Relaxed structures: P63/mmc Mg(10-10) on Pm-3m HoTl(110)

6 cells of Mg(10-10) on 5 of HoTl(110), with [0001] along [1-10]; the film is strained by +0.8% and −1.0% in the plane and +0.3% along its normal. The learned potential PET-MAD placed the film on the substrate, for up to three pairs of terminations. DFT then relaxed up to 6 Å on each side of the interface, with the rest of the substrate held and the rest of the film rigid, and the same atoms of each slab alone.

The interface (Ho25Mg60Tl25), relaxed in r2SCAN+rVV10:
110
Lattice="0 5.2765 0 -18.6553 0 0 0 0 38.4" pbc="T T F"
Tl -16.797 2.643 6.649
Tl -13.066 2.643 6.649
Tl -9.335 2.643 6.649
Tl -5.604 2.643 6.649
Tl -1.873 2.643 6.649
Ho -14.931 0.007 6.754
Ho -11.2 0.007 6.754
Ho -7.469 0.007 6.754
Ho -3.738 0.007 6.754
Ho -0.007 0.007 6.754
Tl -16.793 0.008 9.444
Tl -13.062 0.008 9.444
Tl -9.331 0.008 9.444
Tl -5.6 0.008 9.444
Tl -1.869 0.008 9.444
Ho -14.926 2.643 9.451
Ho -11.195 2.643 9.451
Ho -7.464 2.643 9.451
Ho -3.733 2.643 9.451
Ho -0.002 2.643 9.451
Ho -14.924 0 12.118
Ho -11.193 0 12.118
Ho -7.462 0 12.118
Ho -3.731 0 12.118
Ho 0 0 12.118
Tl -16.79 2.638 12.118
Tl -13.059 2.638 12.118
Tl -9.328 2.638 12.118
Tl -5.597 2.638 12.118
Tl -1.865 2.638 12.118
Ho -14.936 2.541 14.709
Ho -11.159 2.534 14.722
Ho -7.434 2.508 14.744
Ho -0.033 2.521 14.734
Ho -3.737 2.499 14.75
Tl -5.595 5.14 14.791
Tl -1.861 5.147 14.804
Tl -16.794 5.168 14.825
Tl -13.051 5.175 14.828
Tl -9.323 5.158 14.819
Tl -16.839 2.169 17.229
Tl -13.041 2.177 17.18
Tl -9.262 2.165 17.295
Tl -5.573 2.156 17.38
Tl -1.906 2.159 17.352
Ho -7.438 4.808 17.595
Ho -3.734 4.806 17.551
Ho -14.925 4.817 17.745
Ho -11.181 4.816 17.728
Ho -0.013 4.811 17.665
Mg -7.075 2.078 19.895
Mg -3.835 2.084 19.861
Mg -0.656 2.064 19.944
Mg -16.25 2.001 19.968
Mg -13.216 1.965 19.955
Mg -10.179 2.037 19.974
Mg -5.459 4.708 20.569
Mg -2.236 4.702 20.616
Mg -8.642 4.686 20.718
Mg -17.763 4.664 20.84
Mg -14.727 4.628 21.001
Mg -11.711 4.641 20.953
Mg -5.426 2.018 22.625
Mg -2.313 2.017 22.646
Mg -17.849 2.007 22.715
Mg -14.747 1.993 22.75
Mg -11.656 1.998 22.742
Mg -8.542 2.013 22.681
Mg -3.876 4.65 23.528
Mg -10.071 4.643 23.636
Mg -6.966 4.649 23.553
Mg -0.779 4.646 23.59
Mg -16.32 4.64 23.671
Mg -13.194 4.637 23.694
Mg -16.307 2.009 25.469
Mg -13.198 2.009 25.469
Mg -10.089 2.009 25.469
Mg -6.98 2.009 25.469
Mg -3.87 2.009 25.469
Mg -0.761 2.009 25.469
Mg -17.862 4.648 26.379
Mg -14.753 4.648 26.379
Mg -11.643 4.648 26.379
Mg -8.534 4.648 26.379
Mg -5.425 4.648 26.379
Mg -2.316 4.648 26.379
Mg -17.864 2.01 28.23
Mg -14.755 2.01 28.23
Mg -11.645 2.01 28.23
Mg -8.536 2.01 28.23
Mg -5.427 2.01 28.23
Mg -2.318 2.01 28.23
Mg -16.31 4.647 29.091
Mg -13.201 4.647 29.091
Mg -10.092 4.647 29.091
Mg -6.982 4.647 29.091
Mg -3.873 4.647 29.091
Mg -0.764 4.647 29.091
Mg -16.311 2.007 31.017
Mg -13.202 2.007 31.017
Mg -10.093 2.007 31.017
Mg -6.984 2.007 31.017
Mg -3.875 2.007 31.017
Mg -0.765 2.007 31.017
Mg -17.866 4.645 31.786
Mg -14.757 4.645 31.786
Mg -11.647 4.645 31.786
Mg -8.538 4.645 31.786
Mg -5.429 4.645 31.786
Mg -2.32 4.645 31.786

The strained slab of P63/mmc Mg(10-10) alone (Mg60), relaxed in r2SCAN+rVV10:
60
Lattice="0 5.2765 0 -18.6553 0 0 0 0 25.6" pbc="T T F"
Mg -16.305 1.954 6.939
Mg -13.196 1.954 6.939
Mg -10.087 1.954 6.939
Mg -6.978 1.954 6.939
Mg -3.869 1.954 6.939
Mg -0.759 1.954 6.939
Mg -17.86 4.592 7.707
Mg -14.751 4.592 7.707
Mg -11.642 4.592 7.707
Mg -8.533 4.592 7.707
Mg -5.423 4.592 7.707
Mg -2.314 4.592 7.707
Mg -17.859 1.953 9.632
Mg -14.75 1.953 9.632
Mg -11.641 1.953 9.632
Mg -8.532 1.953 9.632
Mg -5.423 1.953 9.632
Mg -2.313 1.953 9.632
Mg -16.305 4.592 10.494
Mg -13.195 4.592 10.494
Mg -10.086 4.592 10.494
Mg -6.977 4.592 10.494
Mg -3.868 4.592 10.494
Mg -0.759 4.592 10.494
Mg -16.304 1.954 12.344
Mg -13.195 1.954 12.344
Mg -10.086 1.954 12.344
Mg -6.977 1.954 12.344
Mg -3.867 1.954 12.344
Mg -0.758 1.954 12.344
Mg -17.859 4.592 13.254
Mg -14.75 4.592 13.254
Mg -11.64 4.592 13.254
Mg -8.531 4.592 13.254
Mg -5.422 4.592 13.254
Mg -2.313 4.592 13.254
Mg -17.861 1.954 15.105
Mg -14.752 1.954 15.105
Mg -11.642 1.954 15.105
Mg -8.533 1.954 15.105
Mg -5.424 1.954 15.105
Mg -2.315 1.954 15.105
Mg -16.307 4.591 15.966
Mg -13.198 4.591 15.966
Mg -10.089 4.591 15.966
Mg -6.98 4.591 15.966
Mg -3.87 4.591 15.966
Mg -0.761 4.591 15.966
Mg -16.309 1.951 17.892
Mg -13.199 1.951 17.892
Mg -10.09 1.951 17.892
Mg -6.981 1.951 17.892
Mg -3.872 1.951 17.892
Mg -0.762 1.951 17.892
Mg -17.863 4.589 18.661
Mg -14.754 4.589 18.661
Mg -11.644 4.589 18.661
Mg -8.535 4.589 18.661
Mg -5.426 4.589 18.661
Mg -2.317 4.589 18.661
